Relaxed crystal structures

BePo (P63mc), relaxed in r2SCAN:
{"group": "P6_3mc", "cell": {"a": 4.137, "c": 6.823}, "sites": [["Be", "2b", "1/3", "2/3", 0], ["Po", "2b", "1/3", "2/3", 0.3738]]}
